Relaxed structures: R-3 ZnPtF6(01-12) on P63/mmc WS2(0001)

2 cells of ZnPtF6(01-12) on 6 of WS2(0001), with [01-1-1] along [1-100]; the film is strained by +1.9% and −2.7% in the plane and +0.8% along its normal. The learned potential PET-MAD placed the film on the substrate, for up to three pairs of terminations. DFT then relaxed up to 6 Å on each side of the interface, with the rest of the substrate held and the rest of the film rigid, and the same atoms of each slab alone.

The interface (60 F, 10 Pt, 48 S, 24 W and 10 Zn atoms), relaxed in r2SCAN+rVV10:
152
Lattice="0 5.4861 0 -9.5022 0 0 0 0 56" pbc="T T F"
S -7.917 0.913 6.992
S -4.75 0.913 6.992
S -1.582 0.913 6.992
S -9.501 3.656 6.992
S -6.334 3.656 6.992
S -3.166 3.656 6.992
W -6.335 1.827 8.554
W -3.168 1.827 8.554
W -0.001 1.827 8.554
W -7.919 4.57 8.554
W -4.752 4.57 8.554
W -1.584 4.57 8.554
S -7.918 0.914 10.116
S -4.751 0.914 10.116
S -1.584 0.914 10.116
S -6.335 3.657 10.116
S -3.167 3.657 10.116
S 0 3.657 10.116
S -6.335 1.829 13.169
S -3.167 1.829 13.169
S 0 1.829 13.169
S -7.918 4.572 13.169
S -4.751 4.572 13.169
S -1.584 4.572 13.169
W -7.918 0.914 14.731
W -4.751 0.914 14.731
W -1.584 0.914 14.731
W -6.335 3.657 14.731
W -3.167 3.657 14.731
W 0 3.657 14.731
S -6.335 1.829 16.293
S -3.167 1.829 16.293
S 0 1.829 16.293
S -7.918 4.572 16.293
S -4.751 4.572 16.293
S -1.584 4.572 16.293
S -7.918 0.914 19.379
S -4.751 0.914 19.379
S -1.584 0.914 19.379
S -6.335 3.657 19.379
S -3.167 3.657 19.379
S 0 3.657 19.379
W -6.335 1.829 20.94
W -3.167 1.829 20.94
W 0 1.829 20.94
W -7.918 4.572 20.94
W -4.751 4.572 20.94
W -1.584 4.572 20.94
S -7.918 0.914 22.502
S -4.751 0.914 22.502
S -1.584 0.914 22.502
S -6.335 3.657 22.502
S -3.167 3.657 22.502
S 0 3.657 22.502
S -3.155 0 25.547
S -7.905 2.726 25.547
S -9.491 5.483 25.544
S -6.32 5.479 25.542
S -4.738 2.732 25.551
S -1.572 2.739 25.55
W -9.49 1.822 27.11
W -6.322 1.817 27.111
W -3.154 1.825 27.112
W -7.906 4.557 27.093
W -4.737 4.564 27.101
W -1.572 4.572 27.103
S -7.906 2.736 28.674
S -4.737 2.742 28.672
S -1.57 2.754 28.665
S -9.478 5.471 28.662
S -6.329 5.461 28.653
S -3.158 5.481 28.674
F -1.174 1.163 30.97
F -5.903 1.42 31.017
F -7.515 4.827 32.032
F -3.461 2.035 32.084
F -8.224 2.067 32.117
F -2.759 4.766 32.092
Pt -6.681 1.003 32.694
Pt -1.935 0.965 32.692
Zn -8.964 3.723 32.849
Zn -4.232 3.681 32.846
F -1.117 2.667 33.222
F -5.13 5.404 33.192
F -5.874 2.679 33.31
F -0.39 5.393 33.252
F -7.449 0.613 34.485
F -2.702 0.708 34.508
F -8.206 3.399 34.626
F -3.454 3.428 34.628
F -5.054 1.488 35.787
F -0.295 1.484 35.786
F -5.816 4.184 35.758
F -1.067 4.181 35.756
Zn -6.673 0.431 36.327
Zn -1.92 0.431 36.328
Pt -9.026 3.171 36.373
Pt -4.275 3.173 36.372
F -8.277 4.872 36.933
F -3.526 4.872 36.933
F -7.487 2.16 36.966
F -2.735 2.16 36.966
F -5.032 2.93 38.136
F -0.281 2.93 38.136
F -5.903 0.189 38.202
F -1.152 0.189 38.202
F -8.196 0.952 39.374
F -3.445 0.952 39.374
F -7.403 3.714 39.416
F -2.652 3.714 39.416
Zn -9.033 2.682 39.986
Zn -4.282 2.682 39.986
Pt -6.656 5.424 39.983
Pt -1.904 5.424 39.983
F -5.901 1.642 40.565
F -1.15 1.642 40.565
F -5.111 4.416 40.597
F -0.36 4.416 40.597
F -8.279 2.445 41.833
F -3.528 2.445 41.833
F -7.408 5.187 41.767
F -2.657 5.187 41.767
F -5.028 0.484 43.047
F -0.277 0.484 43.047
F -5.821 3.209 43.005
F -1.07 3.209 43.005
Pt -9.033 2.192 43.599
Pt -4.282 2.192 43.599
Zn -6.638 4.934 43.645
Zn -1.887 4.934 43.645
F -7.485 1.183 44.221
F -2.734 1.183 44.221
F -8.258 3.88 44.194
F -3.506 3.88 44.194
F -5.105 1.945 45.349
F -0.354 1.945 45.349
F -5.879 4.685 45.498
F -1.128 4.685 45.498
F -7.438 2.708 46.759
F -2.687 2.708 46.759
F -8.185 5.46 46.774
F -3.434 5.46 46.774
Zn -9.103 1.683 47.137
Zn -4.351 1.683 47.137
Pt -6.642 4.402 47.32
Pt -1.891 4.402 47.32
F -5.825 0.599 47.905
F -1.074 0.599 47.905
F -5.101 3.347 47.885
F -0.349 3.347 47.885
F -7.373 4.158 49.044
F -2.622 4.158 49.044

The strained slab of R-3 ZnPtF6(01-12) alone (60 F, 10 Pt and 10 Zn atoms), relaxed in r2SCAN+rVV10:
80
Lattice="0 5.4861 0 -9.5022 0 0 0 0 32" pbc="T T F"
F -5.925 1.188 6.948
F -1.173 1.188 6.948
F -8.189 1.992 8.115
F -3.438 1.992 8.115
F -7.47 4.744 8.087
F -2.719 4.745 8.087
Pt -6.649 0.934 8.675
Pt -1.898 0.934 8.675
Zn -8.937 3.654 8.852
Zn -4.186 3.654 8.852
F -5.842 2.626 9.228
F -1.091 2.627 9.228
F -5.101 5.361 9.209
F -0.349 5.361 9.209
F -7.397 0.649 10.503
F -2.645 0.649 10.503
F -8.182 3.398 10.642
F -3.431 3.398 10.642
F -5.018 1.467 11.801
F -0.267 1.467 11.801
F -5.789 4.162 11.774
F -1.037 4.162 11.774
Zn -6.643 0.413 12.338
Zn -1.892 0.413 12.338
Pt -8.997 3.153 12.389
Pt -4.245 3.153 12.389
F -8.247 4.853 12.949
F -3.496 4.853 12.949
F -7.457 2.14 12.982
F -2.705 2.14 12.982
F -5.873 0.169 14.217
F -1.122 0.169 14.217
F -5.002 2.911 14.152
F -0.251 2.911 14.152
F -8.166 0.933 15.389
F -3.415 0.933 15.389
F -7.373 3.695 15.431
F -2.622 3.695 15.431
Zn -9.003 2.663 16.002
Zn -4.252 2.663 16.002
Pt -6.626 5.405 15.999
Pt -1.874 5.405 15.999
F -5.871 1.623 16.58
F -1.12 1.623 16.58
F -5.081 4.397 16.613
F -0.33 4.397 16.613
F -8.249 2.426 17.849
F -3.498 2.426 17.849
F -7.378 5.168 17.783
F -2.627 5.168 17.783
F -5.791 3.19 19.021
F -1.04 3.19 19.021
F -4.998 0.465 19.062
F -0.247 0.465 19.062
Pt -9.003 2.173 19.615
Pt -4.252 2.173 19.615
Zn -6.608 4.915 19.66
Zn -1.857 4.915 19.66
F -7.455 1.164 20.236
F -2.704 1.164 20.236
F -8.227 3.86 20.21
F -3.476 3.86 20.21
F -5.075 1.926 21.365
F -0.324 1.926 21.365
F -5.849 4.666 21.513
F -1.098 4.666 21.513
F -7.408 2.689 22.775
F -2.657 2.689 22.775
F -8.155 5.441 22.79
F -3.404 5.441 22.79
Zn -9.073 1.664 23.152
Zn -4.321 1.664 23.152
Pt -6.612 4.383 23.336
Pt -1.861 4.383 23.336
F -5.795 0.58 23.921
F -1.044 0.58 23.921
F -5.071 3.328 23.901
F -0.319 3.328 23.901
F -7.343 4.139 25.06
F -2.592 4.139 25.06
